Relaxed structures: Im-3m V(110) on P21/c As2Se3(010)

8 cells of V(110) on 1 of As2Se3(010), with [1-10] along [100]; the film is strained by +2.5% and +1.5% in the plane and −3.1% along its normal. The learned potential PET-MAD placed the film on the substrate, for up to three pairs of terminations. DFT then relaxed up to 6 Å on each side of the interface, with the rest of the substrate held and the rest of the film rigid, and the same atoms of each slab alone.

The interface (As20Se30V48), relaxed in r2SCAN+rVV10:
98
Lattice="4.3063 0 0 -0.1093 12.1222 0 0 0 50.4" pbc="T T F"
Se 2.314 10.37 7.17
Se 2.379 4.961 7.326
As 3.853 12.05 8.02
As 3.94 3.297 8.162
Se 0.331 7.639 8.219
Se 2.532 1.573 9.159
As 1.745 9.346 9.253
As 1.745 6.024 9.372
Se 0.171 11.004 10.077
Se 0.216 4.325 10.254
Se 4.123 7.921 12.154
Se 4.177 1.185 12.439
As 2.615 6.195 13.002
As 2.608 2.859 13.22
Se 1.805 10.65 13.266
Se 4.013 4.589 14.227
As 0.4 8.92 14.273
As 0.517 0.134 14.492
Se 1.97 7.246 15.054
Se 2.025 1.86 15.339
Se 2.172 10.262 17.145
Se 2.227 4.877 17.43
As 3.68 11.988 17.993
As 3.797 3.203 18.211
Se 0.184 7.533 18.258
Se 2.391 1.472 19.218
As 1.589 9.264 19.264
As 1.582 5.927 19.483
Se 0.02 10.938 20.045
Se 0.074 4.201 20.33
Se 4.123 7.921 22.136
Se 4.177 1.185 22.421
As 2.615 6.195 22.984
As 2.608 2.859 23.202
Se 1.805 10.65 23.248
Se 4.013 4.589 24.209
As 0.4 8.92 24.255
As 0.517 0.134 24.474
Se 1.97 7.246 25.036
Se 2.025 1.86 25.321
Se 0.698 4.15 27.724
Se 0.659 0.229 27.903
As 2.609 3.465 28.756
As 2.576 0.987 28.919
Se 0.293 8.147 29.485
As 1.743 9.185 31.144
As 3.153 7.128 31.152
Se 0.338 2.092 31.397
Se 0.77 5.116 31.378
Se 4.122 11.186 31.377
V 2.497 2.087 33.1
V 2.625 5.209 33.12
V 2.26 11.093 33.12
V 0.288 0.54 33.218
V 0.402 3.639 33.22
V 0.385 6.707 33.224
V 0.192 9.591 33.221
V 2.439 8.151 33.368
V 2.462 0.584 35.14
V 2.532 3.596 35.141
V 0.344 2.09 35.208
V 0.392 5.128 35.215
V 0.186 11.173 35.213
V 2.517 6.602 35.253
V 0.288 8.151 35.298
V 2.367 9.699 35.251
V 0.338 0.582 37.217
V 2.497 2.089 37.199
V 0.35 3.597 37.217
V 2.504 5.091 37.228
V 2.442 8.152 37.248
V 2.38 11.21 37.226
V 0.331 6.613 37.273
V 0.246 9.689 37.272
V 2.511 0.572 39.254
V 0.344 2.088 39.254
V 2.483 3.603 39.254
V 0.317 5.118 39.254
V 2.456 6.633 39.254
V 0.289 8.149 39.254
V 2.429 9.664 39.254
V 0.262 11.179 39.254
V 0.36 0.566 41.342
V 2.499 2.081 41.342
V 0.333 3.597 41.342
V 2.472 5.112 41.342
V 0.305 6.627 41.342
V 2.445 8.142 41.342
V 0.278 9.658 41.342
V 2.417 11.173 41.342
V 2.517 0.562 43.241
V 0.35 2.078 43.241
V 2.489 3.593 43.241
V 0.323 5.108 43.241
V 2.462 6.623 43.241
V 0.295 8.139 43.241
V 2.435 9.654 43.241
V 0.268 11.169 43.241

The strained slab of Im-3m V(110) alone (V48), relaxed in r2SCAN+rVV10:
48
Lattice="4.3063 0 0 -0.1093 12.1222 0 0 0 23.04" pbc="T T F"
V 0.368 0.571 6.557
V 2.508 2.087 6.557
V 0.341 3.602 6.557
V 2.48 5.117 6.557
V 0.314 6.632 6.557
V 2.453 8.148 6.557
V 0.286 9.663 6.557
V 2.426 11.178 6.557
V 2.521 0.573 8.47
V 0.354 2.088 8.47
V 2.494 3.603 8.47
V 0.327 5.118 8.47
V 2.466 6.634 8.47
V 0.3 8.149 8.47
V 2.439 9.664 8.47
V 0.272 11.18 8.47
V 0.367 0.575 10.519
V 2.506 2.09 10.519
V 0.34 3.605 10.519
V 2.479 5.12 10.519
V 0.312 6.636 10.519
V 2.452 8.151 10.519
V 0.285 9.666 10.519
V 2.425 11.181 10.519
V 2.52 0.574 12.529
V 0.353 2.089 12.529
V 2.493 3.605 12.529
V 0.326 5.12 12.529
V 2.465 6.635 12.529
V 0.299 8.151 12.529
V 2.438 9.666 12.529
V 0.271 11.181 12.529
V 0.369 0.568 14.617
V 2.509 2.083 14.617
V 0.342 3.598 14.617
V 2.481 5.114 14.617
V 0.315 6.629 14.617
V 2.454 8.144 14.617
V 0.287 9.659 14.617
V 2.427 11.175 14.617
V 2.526 0.564 16.517
V 0.359 2.079 16.517
V 2.499 3.595 16.517
V 0.332 5.11 16.517
V 2.471 6.625 16.517
V 0.305 8.141 16.517
V 2.444 9.656 16.517
V 0.277 11.171 16.517
